Relaxed surfaces of BP (P63mc)

Miller indices refer to the conventional cell with roughly a = 3.2 Å, c = 5.3 Å. A slab's termination, or an adsorbate's site, needn't be the most stable one. Unless it was free, the lattice is the bulk crystal's, which may come from another functional.

A (10-10) slab (12 B and 12 P atoms), relaxed in r2SCAN+rVV10:
24
Lattice="3.1872 0 0 0 5.2889 0 0 0 28.3612" pbc="T T F"
P 1.594 1.951 6.81
B 1.594 0.158 7.15
B 0 2.623 7.708
P 0 4.583 7.698
B 0 0.005 9.592
P 0 1.974 9.575
B 1.594 2.632 10.501
P 1.594 4.611 10.496
P 1.594 1.97 12.343
B 1.594 5.284 12.34
B 0 2.636 13.263
P 0 4.614 13.257
P 0 1.97 15.104
B 0 5.28 15.098
B 1.594 2.639 16.021
P 1.594 4.615 16.018
P 1.594 1.967 17.865
B 1.594 5.276 17.86
B 0 2.65 18.769
P 0 4.618 18.786
P 0 1.938 20.663
B 0 5.268 20.653
B 1.594 2.803 21.211
P 1.594 4.596 21.551

A (11-20) slab (14 B and 14 P atoms), relaxed in r2SCAN+rVV10:
28
Lattice="5.2889 0 0 0 5.5204 0 0 0 23.2017" pbc="T T F"
P 4.574 1.813 6.759
P 1.93 3.707 6.759
B 2.767 2.05 7.131
B 0.122 3.47 7.131
P 1.95 0.899 8.402
B 5.282 0.921 8.393
B 2.638 4.599 8.393
P 4.594 4.621 8.402
B 2.639 1.844 10.01
P 4.613 1.837 10
P 1.969 3.683 10
B 5.283 3.677 10.01
P 1.966 0.915 11.601
B 5.276 0.926 11.601
B 2.632 4.595 11.601
P 4.61 4.605 11.601
B 2.639 1.844 13.191
P 4.613 1.837 13.202
P 1.969 3.683 13.202
B 5.283 3.677 13.191
P 1.95 0.899 14.8
B 5.282 0.921 14.808
B 2.638 4.599 14.808
P 4.594 4.621 14.8
B 2.767 2.05 16.071
B 0.122 3.47 16.071
P 4.574 1.813 16.443
P 1.93 3.707 16.443

A (21-30) slab (20 B and 20 P atoms), relaxed in r2SCAN+rVV10:
40
Lattice="5.2889 0 0 0 8.4326 0 0 0 23.3771" pbc="T T F"
P 1.933 6.633 6.742
P 4.572 4.777 7.113
B 0.132 6.468 7.151
B 2.764 5.08 7.434
P 1.94 1.209 7.853
B 0.142 1.093 8.185
B 2.62 7.835 8.166
P 4.573 7.838 8.159
P 1.95 4.192 8.904
B 5.283 4.213 8.885
B 2.636 2.405 9.241
P 4.598 2.427 9.243
P 1.967 7.225 9.931
B 5.286 7.217 9.953
B 2.634 5.425 10.305
P 4.609 5.411 10.294
P 1.967 1.805 10.99
B 5.282 1.811 10.998
P 4.606 0.004 11.331
B 2.629 8.427 11.332
P 1.962 4.815 12.046
B 5.273 4.824 12.045
B 2.638 3.008 12.379
P 4.611 3.013 12.388
P 1.965 7.84 13.083
B 5.279 7.826 13.072
B 2.642 6.034 13.425
P 4.612 6.026 13.446
P 1.953 2.392 14.134
B 5.281 2.414 14.136
B 2.638 0.606 14.492
P 4.595 0.626 14.473
B 2.786 3.726 15.192
P 1.928 5.413 15.218
B 5.265 5.416 15.211
P 4.585 3.609 15.524
B 0.12 8.171 15.944
B 2.776 6.783 16.226
P 1.928 0.042 16.264
P 4.578 6.619 16.635
